Relaxed structures: Ge/Si0.625Ge0.375 on Si0.75Ge0.25(001)

Each layer is strained to the substrate's lattice, and an alloy is one quasirandom cell.

A superlattice of the two layers (Ge64Si32), relaxed in r2SCAN:
96
Lattice="7.7584 0 0 0 7.7584 0 0 0 33.88" pbc="T T T"
Ge 0.011 0.007 0.703
Ge 3.868 0.005 0.695
Ge 0.004 3.871 0.694
Ge 3.875 3.874 0.686
Ge 5.817 0.002 2.138
Ge 1.941 3.872 2.147
Ge 5.817 3.877 2.138
Ge 1.941 0.007 2.16
Ge 1.941 1.943 3.603
Ge 5.817 1.939 3.587
Ge 1.94 5.816 3.589
Ge 5.818 5.819 3.584
Ge 3.883 1.94 5.041
Ge 7.755 1.94 5.039
Ge 3.88 5.818 5.035
Ge 7.757 5.818 5.034
Ge 3.881 3.88 6.484
Ge 7.757 3.88 6.485
Ge -0.001 7.757 6.484
Ge 3.88 7.757 6.483
Ge 1.941 0 7.931
Ge 1.941 3.879 7.931
Ge 5.818 3.88 7.932
Ge 5.818 7.757 7.932
Ge 1.941 1.94 9.378
Ge 5.818 1.94 9.378
Ge 1.941 5.819 9.379
Ge 5.818 5.818 9.378
Ge -0.001 1.94 10.822
Ge 3.88 1.94 10.829
Ge 3.881 5.818 10.828
Ge 7.757 5.818 10.821
Ge 0 3.88 12.268
Ge 3.88 3.88 12.279
Ge 3.883 7.757 12.276
Ge 7.755 7.757 12.264
Ge 5.826 0 13.724
Ge 1.934 3.882 13.72
Ge 5.825 3.88 13.723
Ge 1.933 7.756 13.707
Ge 1.93 1.933 15.152
Ge 5.829 1.941 15.17
Ge 1.931 5.826 15.163
Ge 5.829 5.818 15.173
Ge 0.01 1.936 16.629
Ge 3.87 1.935 16.587
Ge 0.005 5.823 16.639
Ge 3.876 5.824 16.597
Si 0.003 0.005 18.036
Si 0.031 3.874 18.017
Ge 3.847 3.874 18.029
Ge 3.878 0.006 18.05
Si 1.907 0.004 19.414
Si 5.852 0.023 19.404
Si 1.906 3.875 19.425
Ge 5.853 3.853 19.402
Si 1.92 1.932 20.775
Si 5.838 1.914 20.793
Si 1.922 5.826 20.76
Ge 5.836 5.844 20.801
Si 3.877 1.929 22.096
Si 3.841 5.827 22.115
Si 0.003 1.93 22.163
Si 0.039 5.826 22.172
Ge 3.872 0.002 23.515
Si 0.028 3.881 23.498
Ge 3.847 3.874 23.484
Si 0.007 7.754 23.526
Si 1.914 0.022 24.891
Si 1.913 3.856 24.89
Ge 5.844 3.912 24.885
Si 5.844 7.729 24.888
Si 1.922 1.935 26.241
Ge 5.836 1.915 26.269
Ge 1.949 5.823 26.264
Si 5.81 5.845 26.292
Ge 3.841 1.933 27.639
Si 3.896 5.83 27.647
Ge 0.04 1.933 27.704
Ge 7.741 5.828 27.709
Ge 3.849 3.905 29.048
Si 0.011 0.004 29.113
Si 0.029 3.878 29.084
Ge 3.87 7.736 29.08
Si 5.838 0.026 30.448
Ge 5.838 3.851 30.448
Si 1.921 3.89 30.467
Si 1.921 7.749 30.478
Si 1.938 1.942 31.811
Si 5.819 1.913 31.84
Si 1.932 5.818 31.832
Ge 5.825 5.846 31.842
Si 0.006 1.935 33.172
Si 3.872 1.935 33.167
Si 0.027 5.822 33.207
Si 3.851 5.822 33.191
